Relaxed point defects in ZrMnSi (P4/nmm)

Each is one defect in a periodic cell, named by the atoms that it adds and removes. Nearby atoms may have rearranged, and its site needn't be the most stable one. Unless it was free, the lattice is the bulk crystal's, which may come from another functional.

One Zr vacancy (Mn32Si32Zr31), relaxed in r2SCAN:
95
Lattice="7.5443 7.5443 0 7.5443 -7.5443 0 0 0 -13.7044" pbc="T T T"
Mn 4.719 -4.718 -13.695
Mn 2.826 -2.825 -13.695
Mn 6.604 -2.833 -13.695
Mn 10.371 -2.833 -13.695
Mn 4.711 -0.94 -13.695
Mn 8.487 -0.949 -13.699
Mn 12.264 -0.94 -13.695
Mn 6.595 0.943 -13.698
Mn 10.38 0.943 -13.698
Mn 4.711 2.826 -13.695
Mn 8.487 2.835 -13.699
Mn 6.604 4.719 -13.695
Si 4.715 -2.829 -12.056
Si 0.943 0.943 -12.073
Si 8.487 0.943 -12.057
Si 4.715 4.715 -12.056
Si 8.487 -2.84 -12.042
Si 4.704 0.943 -12.041
Si 12.271 0.943 -12.041
Si 8.487 4.726 -12.042
Zr 6.597 -4.711 -11.321
Zr 2.833 -0.947 -11.321
Zr 6.601 -0.943 -11.324
Zr 10.374 -0.943 -11.324
Zr 2.833 2.834 -11.321
Zr 6.601 2.829 -11.324
Zr 10.374 2.829 -11.324
Zr 6.597 6.597 -11.321
Zr 4.715 -2.829 -9.221
Zr 8.487 -2.817 -9.23
Zr 4.727 0.943 -9.23
Zr 8.487 0.943 -9.227
Zr 12.247 0.943 -9.23
Zr 4.715 4.715 -9.221
Zr 8.487 4.703 -9.23
Si 6.634 -4.748 -8.513
Si 2.797 -0.911 -8.513
Si 6.599 -0.945 -8.495
Si 10.376 -0.945 -8.495
Si 2.797 2.797 -8.513
Si 6.599 2.831 -8.495
Si 10.376 2.831 -8.495
Si 6.634 6.634 -8.513
Mn 6.604 -6.601 -6.878
Mn 4.724 -4.712 -6.853
Mn 8.487 -4.718 -6.879
Mn 2.833 -2.82 -6.853
Mn 6.598 -2.838 -6.853
Mn 10.377 -2.838 -6.853
Mn 0.943 -0.94 -6.879
Mn 4.706 -0.946 -6.853
Mn 12.268 -0.946 -6.853
Mn 2.826 0.943 -6.878
Mn 4.706 2.832 -6.853
Mn 6.598 4.724 -6.853
Mn 8.487 -0.939 -6.849
Mn 6.605 0.943 -6.849
Mn 10.37 0.943 -6.849
Mn 8.487 2.825 -6.849
Si 4.715 -2.829 -5.2
Si 8.487 -2.83 -5.21
Si 0.943 0.943 -5.219
Si 4.714 0.943 -5.21
Si 8.487 0.943 -5.197
Si 12.26 0.943 -5.21
Si 4.715 4.715 -5.2
Si 8.487 4.716 -5.21
Zr 6.604 -4.718 -4.479
Zr 2.826 -0.94 -4.479
Zr 6.601 -0.943 -4.466
Zr 10.373 -0.943 -4.466
Zr 2.826 2.826 -4.479
Zr 6.601 2.829 -4.466
Zr 10.373 2.829 -4.466
Zr 6.604 6.604 -4.479
Zr 4.715 -2.829 -2.375
Zr 8.487 -2.828 -2.379
Zr 0.943 0.943 -2.383
Zr 4.716 0.943 -2.379
Zr 8.487 0.943 -2.372
Zr 12.259 0.943 -2.379
Zr 4.715 4.715 -2.375
Zr 8.487 4.714 -2.379
Si 6.598 -4.712 -1.65
Si 2.832 -0.946 -1.65
Si 2.832 2.832 -1.65
Si 6.598 6.598 -1.65
Si 6.599 -0.946 -1.636
Si 10.376 -0.946 -1.636
Si 6.599 2.832 -1.636
Si 10.376 2.832 -1.636
Mn 8.487 -4.712 -0.008
Mn 2.833 0.943 -0.008
Mn 14.142 0.943 -0.008
Mn 8.487 6.598 -0.008

One Mn vacancy (Mn31Si32Zr32, net moment 4.2 μB), relaxed in r2SCAN:
95
Lattice="7.5443 7.5443 0 7.5443 -7.5443 0 0 0 -13.7044" pbc="T T T"
Mn 6.625 -6.601 -13.7
Mn 6.577 0.943 -13.7
Si 4.713 -2.829 -12.055
Si 8.49 -2.83 -12.055
Si 12.257 -2.83 -12.055
Si 0.958 0.943 -12.064
Si 4.7 0.943 -12.064
Si 8.483 0.943 -12.064
Si 12.264 0.943 -12.064
Si 8.49 4.716 -12.055
Zr 6.602 -4.718 -11.319
Zr 2.829 -0.935 -11.331
Zr 6.601 -0.941 -11.319
Zr 10.373 -0.943 -11.328
Zr 14.146 -0.941 -11.319
Zr 2.829 2.821 -11.331
Zr 6.601 2.827 -11.319
Zr 10.373 2.829 -11.328
Zr 8.483 -6.601 -9.235
Zr 4.714 -2.825 -9.232
Zr 8.489 -2.833 -9.232
Zr 4.72 0.943 -9.235
Zr 8.487 0.943 -9.234
Zr 12.26 0.943 -9.234
Zr 4.714 4.711 -9.232
Zr 8.489 4.719 -9.232
Si 6.601 -4.715 -8.498
Si 2.829 -0.942 -8.505
Si 6.602 -0.944 -8.498
Si 10.373 -0.944 -8.498
Si 2.829 2.828 -8.505
Si 6.602 2.83 -8.498
Si 10.373 2.83 -8.498
Si 6.601 6.601 -8.498
Mn 6.602 -6.601 -6.854
Mn 4.716 -4.715 -6.852
Mn 8.489 -4.717 -6.852
Mn 2.829 -2.828 -6.851
Mn 6.601 -2.829 -6.852
Mn 10.373 -2.83 -6.851
Mn 0.945 -0.942 -6.852
Mn 4.714 -0.942 -6.852
Mn 8.487 -0.944 -6.852
Mn 12.26 -0.944 -6.852
Mn 2.829 0.943 -6.852
Mn 6.6 0.943 -6.854
Mn 10.373 0.943 -6.852
Mn 4.714 2.828 -6.852
Mn 8.487 2.83 -6.852
Mn 6.601 4.715 -6.852
Si 4.716 -2.83 -5.206
Si 8.487 -2.828 -5.206
Si 0.944 0.943 -5.199
Si 4.714 0.943 -5.199
Si 8.487 0.943 -5.206
Si 12.26 0.943 -5.206
Si 4.716 4.716 -5.206
Si 8.487 4.714 -5.206
Zr 6.605 -4.716 -4.472
Zr 10.373 -4.711 -4.469
Zr 2.829 -0.947 -4.469
Zr 6.597 -0.942 -4.472
Zr 10.373 -0.943 -4.471
Zr 6.597 2.828 -4.472
Zr 10.373 2.83 -4.471
Zr 6.605 6.603 -4.472
Zr 4.713 -2.829 -2.386
Zr 8.49 -2.83 -2.386
Zr 12.257 -2.83 -2.386
Zr 0.951 0.943 -2.374
Zr 4.707 0.943 -2.374
Zr 8.487 0.943 -2.377
Zr 12.26 0.943 -2.377
Zr 8.49 4.716 -2.386
Si 6.602 -4.717 -1.649
Si 2.829 -0.928 -1.64
Si 6.601 -0.941 -1.649
Si 10.373 -0.948 -1.641
Si 14.146 -0.941 -1.649
Si 2.829 2.814 -1.64
Si 6.601 2.827 -1.649
Si 10.373 2.834 -1.641
Mn 4.72 -4.711 0
Mn 8.499 -4.727 0
Mn 10.373 -2.853 -0.005
Mn 2.829 -2.805 -0.005
Mn 6.601 -2.829 0
Mn 0.954 -0.932 0
Mn 4.704 -0.932 0
Mn 8.483 -0.948 0
Mn 12.264 -0.948 0
Mn 10.373 0.943 0
Mn 4.704 2.818 0
Mn 8.483 2.834 0
Mn 6.601 4.715 0

One Si vacancy (Mn32Si31Zr32), relaxed in r2SCAN:
95
Lattice="7.5443 7.5443 0 7.5443 -7.5443 0 0 0 -13.7044" pbc="T T T"
Mn 6.671 -6.601 -13.693
Mn 8.487 -4.785 -13.692
Mn 0.943 -0.873 -13.692
Mn 2.76 0.943 -13.693
Si 8.487 -2.86 -12.059
Si 4.715 -2.829 -12.06
Si 4.685 0.943 -12.059
Si 8.487 0.943 -12.087
Si 12.29 0.943 -12.059
Si 4.715 4.715 -12.06
Si 8.487 4.746 -12.059
Zr 6.582 -4.696 -11.316
Zr 2.848 -0.962 -11.316
Zr 6.605 -0.939 -11.345
Zr 10.37 -0.939 -11.345
Zr 2.848 2.848 -11.316
Zr 6.605 2.826 -11.345
Zr 10.37 2.826 -11.345
Zr 6.582 6.583 -11.316
Zr 8.487 0.943 -9.254
Zr 4.715 -2.829 -9.242
Zr 8.487 -2.836 -9.246
Zr 0.943 0.943 -9.239
Zr 4.709 0.943 -9.246
Zr 12.266 0.943 -9.246
Zr 4.715 4.715 -9.242
Zr 8.487 4.722 -9.246
Si 6.602 -4.716 -8.508
Si 2.829 -0.942 -8.508
Si 6.602 -0.942 -8.515
Si 10.372 -0.942 -8.515
Si 2.829 2.828 -8.508
Si 6.602 2.828 -8.515
Si 10.372 2.828 -8.515
Si 6.602 6.602 -8.508
Mn 6.604 -6.601 -6.866
Mn 8.487 -4.718 -6.866
Mn 6.603 -2.827 -6.866
Mn 10.372 -2.827 -6.866
Mn 0.943 -0.94 -6.866
Mn 4.717 -0.941 -6.866
Mn 8.487 -0.945 -6.867
Mn 12.258 -0.941 -6.866
Mn 2.826 0.943 -6.866
Mn 6.6 0.943 -6.867
Mn 10.375 0.943 -6.867
Mn 4.717 2.827 -6.866
Mn 8.487 2.831 -6.867
Mn 12.258 2.827 -6.866
Mn 6.603 4.714 -6.866
Mn 10.372 4.714 -6.866
Si 4.715 -2.829 -5.224
Si 8.487 -2.829 -5.22
Si 0.943 0.943 -5.218
Si 4.716 0.943 -5.22
Si 8.487 0.943 -5.218
Si 12.259 0.943 -5.22
Si 4.715 4.715 -5.224
Si 8.487 4.715 -5.22
Zr 6.601 -4.715 -4.488
Zr 2.83 -0.943 -4.488
Zr 6.603 -0.941 -4.484
Zr 10.372 -0.941 -4.484
Zr 2.83 2.83 -4.488
Zr 6.603 2.828 -4.484
Zr 10.372 2.828 -4.484
Zr 6.601 6.601 -4.488
Zr 4.715 -2.829 -2.398
Zr 8.487 -2.833 -2.397
Zr 0.943 0.943 -2.396
Zr 4.711 0.943 -2.397
Zr 8.487 0.943 -2.39
Zr 12.263 0.943 -2.397
Zr 4.715 4.715 -2.398
Zr 8.487 4.719 -2.397
Si 6.596 -4.71 -1.665
Si 2.835 -0.949 -1.665
Si 6.601 -0.944 -1.656
Si 10.374 -0.944 -1.656
Si 2.835 2.835 -1.665
Si 6.601 2.83 -1.656
Si 10.374 2.83 -1.656
Si 6.596 6.596 -1.665
Mn 4.72 -4.718 -0.009
Mn 2.826 -2.824 -0.009
Mn 6.604 -2.835 -0.009
Mn 10.371 -2.835 -0.009
Mn 8.487 -0.96 -0.012
Mn 4.71 -0.941 -0.009
Mn 12.265 -0.941 -0.009
Mn 6.584 0.943 -0.012
Mn 10.39 0.943 -0.012
Mn 4.71 2.827 -0.009
Mn 8.487 2.846 -0.012
Mn 6.604 4.721 -0.009
